Relaxed structures from a DFT study of Ta on Rh's site at the antiphase boundary on (110) in RhAl (Pm-3m)

They can include metastable forms and reference structures, such as a clean host or a free molecule. Learned potentials proposed many of the starting structures, and made any amorphous part.

A guest at one site (Al66Rh65Ta), relaxed in r2SCAN:
132
Lattice="0 8.4251 0 -8.9361 0 0 -1.4894 0.828 23.3657" pbc="T T T"
Rh -8.933 1.671 0.918
Rh -5.955 1.672 0.918
Rh -2.976 1.672 0.919
Al -7.444 3.778 0.92
Al -4.466 3.779 0.919
Al -1.486 3.779 0.919
Rh -8.933 5.885 0.92
Rh -5.955 5.885 0.92
Rh -2.976 5.885 0.916
Al -7.444 7.99 0.922
Al -4.465 7.99 0.922
Al -1.486 7.99 0.922
Al -7.444 1.676 3.028
Al -4.467 1.675 3.026
Al -1.486 1.675 3.026
Rh -8.934 3.783 3.015
Rh -5.955 3.783 3.015
Rh -2.976 3.785 3.013
Al -7.444 5.888 3.03
Al -4.465 5.89 3.027
Al -1.488 5.89 3.027
Rh -8.933 7.995 3.02
Rh -5.956 7.995 3.02
Rh -2.976 7.994 3.016
Rh -8.936 1.684 5.111
Rh -5.955 1.684 5.111
Rh -2.977 1.675 5.105
Al -7.445 3.784 5.132
Al -4.458 3.784 5.126
Al -1.497 3.784 5.126
Rh -8.934 5.89 5.118
Rh -5.956 5.89 5.117
Rh -2.977 5.896 5.115
Al -7.445 8.001 5.14
Al -4.469 7.998 5.136
Al -1.485 7.998 5.136
Rh -8.949 3.765 7.191
Rh -5.943 3.766 7.191
Rh -2.979 3.773 7.195
Rh -8.94 8.017 7.203
Rh -5.952 8.016 7.204
Rh -2.978 7.996 7.202
Al -7.444 1.671 7.258
Al -4.454 1.674 7.257
Al -1.501 1.675 7.257
Al -7.445 5.907 7.251
Al -4.459 5.887 7.257
Al -1.495 5.887 7.256
Al -7.446 3.886 9.235
Rh -2.976 1.609 9.307
Rh -2.975 5.782 9.3
Rh -8.953 5.869 9.275
Rh -5.937 5.867 9.276
Rh -8.895 1.646 9.373
Rh -5.993 1.643 9.375
Al -4.477 3.735 9.389
Al -1.479 3.736 9.388
Al -7.445 7.947 9.399
Al -4.433 7.926 9.371
Al -1.523 7.927 9.37
Ta -7.448 2.369 11.45
Al -2.974 0.458 11.614
Al -2.974 4.586 11.611
Al -8.916 4.718 11.587
Al -5.968 4.715 11.588
Al -9.078 8.693 11.647
Al -5.807 8.695 11.648
Rh -4.569 2.555 11.7
Rh -1.379 2.555 11.701
Rh -4.418 6.73 11.706
Rh -1.534 6.731 11.707
Rh -7.442 6.788 11.701
Al -2.975 2.489 13.707
Al -8.93 6.696 13.736
Al -5.955 6.695 13.736
Al -8.955 2.498 13.806
Al -5.929 2.498 13.804
Rh -7.442 4.562 13.769
Rh -4.46 4.583 13.789
Rh -1.487 4.582 13.79
Al -2.975 6.691 13.756
Rh -4.448 8.808 13.813
Rh -1.499 8.809 13.813
Rh -7.441 8.858 13.758
Rh -7.442 2.482 15.896
Rh -4.455 2.483 15.898
Rh -1.491 2.483 15.9
Al -8.928 4.593 15.856
Al -5.956 4.592 15.855
Al -2.974 4.588 15.857
Rh -7.442 6.701 15.87
Rh -4.469 6.691 15.879
Rh -1.48 6.692 15.88
Al -8.926 8.801 15.859
Al -5.959 8.801 15.859
Al -2.975 8.8 15.877
Al -8.933 2.487 17.975
Al -5.951 2.486 17.975
Al -2.975 2.487 17.983
Rh -7.443 4.593 17.977
Rh -4.464 4.594 17.981
Rh -1.485 4.594 17.981
Al -8.93 6.698 17.969
Al -5.956 6.699 17.969
Al -2.975 6.697 17.969
Rh -7.443 8.804 17.981
Rh -4.465 8.801 17.983
Rh -1.484 8.801 17.983
Rh -7.443 2.49 20.082
Rh -4.465 2.49 20.082
Rh -1.485 2.49 20.081
Al -8.933 4.597 20.076
Al -5.954 4.597 20.076
Al -2.975 4.597 20.077
Rh -7.443 6.702 20.079
Rh -4.465 6.702 20.081
Rh -1.486 6.702 20.08
Al -8.932 8.808 20.079
Al -5.955 8.809 20.078
Al -2.976 8.808 20.078
Al -8.933 2.495 22.183
Al -5.955 2.495 22.183
Al -2.975 2.495 22.183
Rh -7.444 4.602 22.182
Rh -4.465 4.601 22.182
Rh -1.486 4.601 22.181
Al -8.933 6.707 22.182
Al -5.955 6.707 22.182
Al -2.975 6.707 22.182
Rh -7.444 8.813 22.183
Rh -4.465 8.815 22.183
Rh -1.486 8.813 22.182

A guest at one site (Al66Rh65Ta, net moment 0.6 μB), relaxed in r2SCAN:
132
Lattice="0 8.4251 0 -8.9361 0 0 -1.4894 0.828 23.3657" pbc="T T T"
Rh -8.933 1.664 0.919
Rh -5.955 1.664 0.92
Rh -2.976 1.664 0.919
Al -7.444 3.77 0.924
Al -4.466 3.77 0.924
Al -1.486 3.77 0.924
Rh -8.933 5.877 0.92
Rh -5.954 5.877 0.921
Rh -2.976 5.877 0.922
Al -7.444 7.983 0.923
Al -4.465 7.983 0.924
Al -1.486 7.983 0.924
Al -7.444 1.667 3.027
Al -4.466 1.667 3.026
Al -1.487 1.667 3.026
Rh -8.933 3.775 3.015
Rh -5.954 3.775 3.015
Rh -2.976 3.773 3.015
Al -7.444 5.879 3.03
Al -4.466 5.879 3.031
Al -1.486 5.879 3.03
Rh -8.934 7.986 3.014
Rh -5.955 7.986 3.014
Rh -2.976 7.987 3.015
Rh -8.935 1.67 5.104
Rh -5.954 1.67 5.104
Rh -2.977 1.67 5.106
Al -7.444 3.776 5.135
Al -4.466 3.776 5.135
Al -1.487 3.776 5.134
Rh -8.933 5.881 5.11
Rh -5.956 5.881 5.11
Rh -2.977 5.88 5.108
Al -7.444 7.985 5.131
Al -4.468 7.985 5.13
Al -1.485 7.985 5.13
Al -7.444 1.663 7.234
Al -4.455 1.663 7.248
Al -1.497 1.663 7.248
Rh -8.934 3.772 7.19
Rh -5.955 3.772 7.19
Rh -2.976 3.773 7.192
Rh -8.934 7.979 7.184
Rh -5.955 7.978 7.185
Rh -2.977 7.977 7.182
Al -7.444 5.874 7.272
Al -4.469 5.871 7.263
Al -1.482 5.872 7.263
Rh -8.934 1.613 9.25
Rh -5.952 1.612 9.251
Rh -2.975 1.591 9.294
Rh -8.932 5.821 9.314
Rh -5.953 5.82 9.314
Rh -2.974 5.808 9.297
Al -4.449 7.92 9.34
Al -1.505 7.92 9.338
Al -7.444 3.726 9.375
Al -4.465 3.721 9.371
Al -1.488 3.722 9.371
Al -7.444 7.93 9.369
Al -9.066 0.526 11.444
Al -5.822 0.527 11.451
Al -2.974 0.464 11.621
Al -8.925 4.677 11.599
Al -5.958 4.676 11.6
Al -2.975 4.711 11.597
Rh -7.444 2.561 11.717
Rh -4.435 2.617 11.677
Rh -1.515 2.619 11.677
Rh -4.481 6.813 11.692
Rh -1.47 6.813 11.692
Rh -7.443 6.902 11.822
Ta -7.452 8.729 13.61
Al -2.976 2.463 13.734
Al -8.982 2.572 13.721
Al -5.905 2.565 13.72
Al -2.975 6.747 13.726
Rh -7.442 4.622 13.789
Rh -4.43 4.593 13.806
Rh -1.521 4.593 13.807
Al -9.051 6.595 13.8
Al -5.836 6.601 13.8
Rh -4.496 8.825 13.809
Rh -1.446 8.827 13.808
Rh -7.444 2.459 15.852
Rh -4.46 2.485 15.895
Rh -1.49 2.485 15.895
Al -8.926 4.586 15.875
Al -5.96 4.585 15.874
Al -2.975 4.583 15.884
Rh -7.443 6.707 15.892
Rh -4.443 6.69 15.915
Rh -1.507 6.69 15.915
Al -8.959 8.797 15.915
Al -5.929 8.797 15.909
Al -2.976 8.807 15.854
Al -8.928 2.484 17.97
Al -5.96 2.483 17.969
Al -2.976 2.483 17.979
Rh -7.444 4.584 17.989
Rh -4.468 4.585 17.992
Rh -1.484 4.585 17.993
Al -8.93 6.691 17.979
Al -5.957 6.692 17.978
Al -2.976 6.693 17.998
Rh -7.443 8.802 17.995
Rh -4.461 8.802 17.998
Rh -1.491 8.802 17.999
Rh -7.444 2.484 20.084
Rh -4.466 2.485 20.088
Rh -1.486 2.485 20.088
Al -8.932 4.59 20.086
Al -5.955 4.59 20.086
Al -2.976 4.589 20.086
Rh -7.444 6.696 20.087
Rh -4.467 6.696 20.09
Rh -1.485 6.695 20.091
Al -8.933 8.804 20.086
Al -5.954 8.805 20.086
Al -2.976 8.805 20.092
Al -8.933 2.488 22.186
Al -5.955 2.488 22.186
Al -2.976 2.489 22.186
Rh -7.444 4.594 22.188
Rh -4.466 4.595 22.188
Rh -1.486 4.595 22.188
Al -8.932 6.701 22.188
Al -5.955 6.701 22.189
Al -2.976 6.7 22.189
Rh -7.444 8.807 22.186
Rh -4.466 8.807 22.188
Rh -1.486 8.807 22.188

A guest at one site (Al66Rh65Ta, net moment 2.2 μB), relaxed in r2SCAN:
132
Lattice="0 8.4251 0 -8.9361 0 0 -1.4894 0.828 23.3657" pbc="T T T"
Rh -8.933 1.666 0.927
Rh -5.955 1.666 0.926
Rh -2.976 1.666 0.927
Al -7.444 3.772 0.929
Al -4.466 3.772 0.929
Al -1.486 3.772 0.929
Rh -8.934 5.878 0.926
Rh -5.955 5.878 0.929
Rh -2.976 5.878 0.926
Al -7.444 7.984 0.93
Al -4.466 7.984 0.93
Al -1.486 7.984 0.929
Al -7.444 1.665 3.035
Al -4.466 1.665 3.035
Al -1.487 1.665 3.035
Rh -8.934 3.772 3.02
Rh -5.955 3.772 3.021
Rh -2.976 3.772 3.02
Al -7.444 5.878 3.035
Al -4.466 5.878 3.035
Al -1.486 5.878 3.035
Rh -8.934 7.985 3.02
Rh -5.955 7.986 3.021
Rh -2.976 7.985 3.02
Rh -8.934 1.664 5.112
Rh -5.956 1.664 5.112
Rh -2.977 1.665 5.112
Al -7.445 3.768 5.14
Al -4.466 3.769 5.14
Al -1.487 3.769 5.14
Rh -8.934 5.877 5.113
Rh -5.956 5.877 5.113
Rh -2.977 5.876 5.111
Al -7.445 7.981 5.141
Al -4.466 7.981 5.14
Al -1.487 7.981 5.14
Rh -8.934 3.758 7.192
Rh -5.956 3.758 7.192
Rh -2.977 3.759 7.192
Rh -8.934 7.971 7.193
Rh -5.955 7.971 7.193
Rh -2.976 7.971 7.19
Al -7.444 1.651 7.262
Al -4.466 1.651 7.263
Al -1.486 1.651 7.262
Al -7.444 5.864 7.266
Al -4.464 5.865 7.262
Al -1.487 5.865 7.262
Rh -8.931 1.577 9.29
Rh -5.956 1.577 9.29
Rh -2.974 1.574 9.288
Rh -8.937 5.789 9.292
Rh -5.949 5.789 9.291
Rh -2.975 5.795 9.292
Al -7.444 3.704 9.373
Al -4.464 3.702 9.368
Al -1.49 3.703 9.368
Al -7.445 7.911 9.374
Al -4.468 7.914 9.375
Al -1.486 7.914 9.376
Al -8.925 0.458 11.596
Al -5.961 0.458 11.596
Al -2.975 0.455 11.593
Al -8.93 4.678 11.597
Al -5.956 4.678 11.597
Al -2.976 4.684 11.59
Rh -7.444 2.589 11.655
Rh -4.443 2.585 11.657
Rh -1.511 2.585 11.655
Rh -7.446 6.79 11.67
Rh -4.47 6.799 11.678
Rh -1.483 6.8 11.678
Al -8.992 2.519 13.63
Al -5.898 2.518 13.633
Al -2.976 2.511 13.731
Al -8.923 6.725 13.707
Al -5.965 6.725 13.706
Al -2.976 6.727 13.708
Rh -7.443 4.618 13.791
Rh -4.452 4.627 13.776
Rh -1.499 4.627 13.776
Rh -7.443 8.837 13.8
Rh -4.456 8.822 13.781
Rh -1.494 8.822 13.781
Ta -7.443 2.485 15.836
Rh -4.476 2.494 15.882
Rh -1.473 2.494 15.881
Al -2.975 4.574 15.853
Al -8.979 4.671 15.853
Al -5.907 4.67 15.853
Rh -7.443 6.71 15.88
Rh -4.442 6.706 15.883
Rh -1.508 6.706 15.883
Al -8.989 8.741 15.862
Al -5.897 8.741 15.863
Al -2.975 8.843 15.854
Al -8.971 2.493 18.032
Al -5.914 2.493 18.035
Al -2.975 2.493 17.956
Rh -7.443 4.601 17.99
Rh -4.455 4.604 17.994
Rh -1.494 4.604 17.994
Al -8.923 6.705 17.983
Al -5.963 6.705 17.983
Al -2.975 6.704 17.981
Rh -7.443 8.809 17.993
Rh -4.453 8.803 17.998
Rh -1.496 8.803 17.998
Rh -7.443 2.492 20.105
Rh -4.456 2.492 20.1
Rh -1.493 2.492 20.1
Al -8.928 4.602 20.084
Al -5.958 4.602 20.084
Al -2.975 4.601 20.087
Rh -7.443 6.705 20.106
Rh -4.466 6.704 20.092
Rh -1.485 6.704 20.093
Al -8.928 8.807 20.085
Al -5.958 8.807 20.085
Al -2.975 8.807 20.09
Al -8.933 2.493 22.194
Al -5.954 2.493 22.194
Al -2.975 2.493 22.201
Rh -7.444 4.6 22.195
Rh -4.464 4.6 22.192
Rh -1.486 4.6 22.192
Al -8.933 6.705 22.195
Al -5.954 6.705 22.194
Al -2.976 6.705 22.191
Rh -7.444 8.812 22.196
Rh -4.465 8.811 22.193
Rh -1.486 8.811 22.193

A guest at one site (Al66Rh65Ta, net moment 2.3 μB), relaxed in r2SCAN:
132
Lattice="0 8.4251 0 -8.9361 0 0 -1.4894 0.828 23.3657" pbc="T T T"
Rh -8.942 1.666 0.942
Rh -5.955 1.667 0.946
Rh -2.967 1.666 0.942
Al -7.44 3.777 0.933
Al -4.47 3.776 0.933
Al -1.487 3.776 0.936
Rh -8.932 5.879 0.935
Rh -5.955 5.879 0.949
Rh -2.977 5.879 0.935
Al -7.44 7.98 0.933
Al -4.47 7.98 0.933
Al -1.487 7.98 0.936
Al -7.444 1.665 3.046
Al -4.466 1.665 3.046
Rh -8.934 3.772 3.03
Rh -5.955 3.773 3.032
Rh -2.976 3.772 3.03
Al -7.445 5.877 3.047
Al -4.466 5.877 3.047
Al -1.487 5.877 3.043
Rh -8.934 7.984 3.03
Rh -5.955 7.984 3.032
Rh -2.976 7.984 3.03
Al -1.487 1.665 3.053
Rh -8.934 1.663 5.123
Rh -5.956 1.663 5.123
Rh -2.978 1.663 5.123
Al -1.487 3.768 5.15
Rh -8.935 5.875 5.122
Rh -5.956 5.875 5.125
Rh -2.977 5.875 5.123
Al -1.487 7.98 5.15
Al -7.444 3.768 5.15
Al -4.467 3.768 5.15
Al -7.444 7.98 5.15
Al -4.467 7.98 5.15
Rh -8.934 3.757 7.203
Rh -5.955 3.756 7.204
Rh -2.977 3.757 7.203
Rh -8.934 7.969 7.203
Rh -5.955 7.97 7.204
Rh -2.977 7.969 7.203
Al -7.444 1.65 7.275
Al -4.466 1.65 7.274
Al -1.487 1.65 7.273
Al -7.444 5.862 7.274
Al -4.466 5.862 7.273
Al -1.486 5.862 7.274
Rh -8.934 1.576 9.301
Rh -5.952 1.576 9.302
Rh -2.974 1.576 9.301
Rh -8.932 5.789 9.302
Rh -5.954 5.789 9.302
Rh -2.975 5.788 9.301
Al -7.444 3.699 9.384
Al -4.466 3.699 9.384
Al -1.487 3.7 9.383
Al -7.445 7.913 9.384
Al -4.466 7.911 9.385
Al -1.487 7.911 9.385
Al -8.932 0.461 11.601
Al -5.954 0.46 11.601
Al -2.975 0.461 11.601
Al -8.931 4.674 11.601
Al -5.955 4.674 11.601
Al -2.975 4.674 11.601
Rh -7.444 2.582 11.68
Rh -4.468 2.584 11.681
Rh -1.486 2.585 11.68
Rh -7.445 6.797 11.68
Rh -4.464 6.796 11.684
Rh -1.488 6.796 11.684
Al -8.932 2.51 13.709
Al -5.955 2.51 13.71
Al -2.975 2.51 13.702
Al -8.932 6.723 13.71
Al -5.955 6.723 13.71
Al -2.975 6.723 13.714
Rh -7.443 4.614 13.778
Rh -4.464 4.616 13.783
Rh -1.485 4.616 13.783
Rh -7.443 8.829 13.779
Rh -4.464 8.828 13.783
Rh -1.485 8.828 13.782
Al -8.927 4.61 15.84
Al -5.959 4.61 15.84
Al -2.975 4.609 15.837
Rh -7.442 6.709 15.849
Al -8.927 8.813 15.84
Al -5.959 8.813 15.84
Al -2.975 8.813 15.838
Rh -7.442 2.497 15.852
Rh -4.454 2.497 15.855
Rh -1.495 2.497 15.855
Rh -4.464 6.71 15.864
Rh -1.485 6.71 15.864
Al -8.977 2.495 17.889
Al -5.91 2.495 17.891
Al -8.922 6.707 17.942
Al -5.964 6.708 17.942
Al -2.975 6.708 17.946
Al -2.975 2.495 17.968
Rh -7.443 4.604 17.962
Rh -4.455 4.609 17.959
Rh -1.495 4.609 17.959
Rh -7.443 8.808 17.963
Rh -4.455 8.804 17.959
Rh -1.495 8.804 17.96
Ta -7.443 2.494 20.074
Rh -4.467 2.493 20.076
Rh -1.484 2.493 20.076
Al -2.975 4.575 20.072
Al -8.979 4.664 20.073
Al -5.908 4.664 20.073
Rh -7.443 6.706 20.076
Rh -4.446 6.706 20.076
Rh -1.505 6.706 20.076
Al -8.978 8.749 20.073
Al -5.908 8.749 20.073
Al -2.975 8.838 20.072
Al -2.976 2.494 22.173
Rh -7.444 4.608 22.196
Rh -4.456 4.609 22.198
Rh -1.496 4.609 22.198
Al -8.924 6.706 22.2
Al -5.963 6.707 22.2
Al -2.975 6.706 22.196
Rh -7.444 8.805 22.197
Rh -4.455 8.804 22.198
Rh -1.496 8.804 22.198
Al -8.977 2.494 22.251
Al -5.91 2.494 22.253

A guest at one site (Al66Rh65Ta, net moment 2.3 μB), relaxed in r2SCAN:
132
Lattice="0 8.4251 0 -8.9361 0 0 -1.4894 0.828 23.3657" pbc="T T T"
Rh -8.943 1.675 0.936
Rh -5.955 1.673 0.934
Rh -2.966 1.675 0.936
Al -7.435 3.772 0.942
Al -4.475 3.772 0.942
Al -1.486 3.772 0.938
Rh -8.943 5.87 0.936
Rh -5.955 5.873 0.934
Rh -2.966 5.87 0.936
Al -1.487 7.985 0.915
Al -7.488 7.985 0.992
Al -4.421 7.985 0.994
Al -7.44 1.669 3.043
Al -4.471 1.669 3.043
Al -1.487 1.669 3.046
Rh -8.933 3.772 3.034
Rh -5.955 3.772 3.048
Rh -2.977 3.772 3.034
Al -7.44 5.873 3.044
Al -4.471 5.873 3.043
Al -1.487 5.873 3.047
Rh -8.943 7.984 3.042
Rh -5.955 7.985 3.046
Rh -2.967 7.984 3.042
Rh -8.935 1.663 5.126
Rh -5.956 1.663 5.13
Rh -2.977 1.663 5.127
Rh -8.934 5.875 5.127
Rh -5.956 5.876 5.13
Rh -2.977 5.875 5.127
Al -7.444 3.767 5.157
Al -4.466 3.767 5.157
Al -1.487 3.767 5.153
Al -7.444 7.98 5.157
Al -4.466 7.98 5.157
Al -1.487 7.98 5.164
Rh -8.935 3.757 7.208
Rh -5.955 3.757 7.21
Rh -2.977 3.757 7.208
Rh -8.933 7.97 7.209
Rh -5.955 7.97 7.21
Rh -2.977 7.969 7.209
Al -7.443 1.65 7.278
Al -4.466 1.65 7.278
Al -1.487 1.65 7.278
Al -7.443 5.862 7.278
Al -4.466 5.862 7.278
Al -1.486 5.862 7.278
Rh -8.932 1.576 9.306
Rh -5.953 1.576 9.307
Rh -2.975 1.576 9.307
Rh -8.933 5.788 9.306
Rh -5.953 5.789 9.308
Rh -2.975 5.788 9.307
Al -7.445 3.699 9.389
Al -4.466 3.698 9.39
Al -1.487 3.698 9.389
Al -7.444 7.911 9.391
Al -4.466 7.911 9.391
Al -1.487 7.911 9.39
Al -8.932 0.461 11.604
Al -5.954 0.461 11.604
Al -2.975 0.461 11.605
Al -8.932 4.674 11.605
Al -5.953 4.673 11.606
Al -2.975 4.674 11.605
Rh -7.445 2.584 11.687
Rh -4.466 2.584 11.688
Rh -1.487 2.585 11.688
Rh -7.445 6.796 11.687
Rh -4.466 6.796 11.688
Rh -1.487 6.797 11.688
Al -8.932 2.51 13.716
Al -5.955 2.51 13.716
Al -2.976 2.51 13.717
Al -8.932 6.723 13.717
Al -5.955 6.722 13.717
Al -2.975 6.722 13.717
Rh -7.443 4.616 13.784
Rh -4.464 4.616 13.787
Rh -1.485 4.616 13.787
Rh -7.443 8.828 13.785
Rh -4.465 8.828 13.785
Rh -1.485 8.828 13.785
Al -8.932 4.605 15.838
Al -5.954 4.605 15.838
Al -2.975 4.605 15.841
Al -8.932 8.818 15.838
Al -5.954 8.818 15.837
Al -2.975 8.818 15.831
Rh -7.443 2.497 15.864
Rh -4.464 2.497 15.868
Rh -1.485 2.498 15.868
Rh -7.443 6.71 15.865
Rh -4.464 6.709 15.868
Rh -1.485 6.709 15.868
Al -2.975 2.499 17.948
Rh -7.443 4.6 17.947
Al -2.975 6.703 17.948
Rh -7.443 8.813 17.949
Al -8.927 2.499 17.951
Al -5.959 2.499 17.951
Rh -4.466 4.6 17.961
Rh -1.485 4.6 17.961
Al -8.928 6.703 17.951
Al -5.959 6.703 17.951
Rh -4.455 8.813 17.953
Rh -1.495 8.813 17.953
Al -8.978 8.812 20
Al -5.91 8.813 20.002
Rh -7.443 2.499 20.06
Rh -4.455 2.502 20.059
Rh -1.496 2.502 20.059
Al -8.923 4.6 20.053
Al -5.964 4.6 20.053
Al -2.976 4.6 20.057
Rh -7.443 6.699 20.061
Rh -4.455 6.697 20.059
Rh -1.496 6.697 20.059
Al -2.975 8.813 20.079
Al -2.976 2.469 22.18
Al -8.979 2.557 22.18
Al -5.909 2.557 22.18
Rh -7.444 4.6 22.18
Rh -4.446 4.6 22.18
Rh -1.505 4.6 22.18
Al -8.979 6.643 22.18
Al -5.909 6.644 22.18
Al -2.976 6.731 22.18
Ta -7.444 8.813 22.18
Rh -4.466 8.813 22.18
Rh -1.486 8.813 22.18
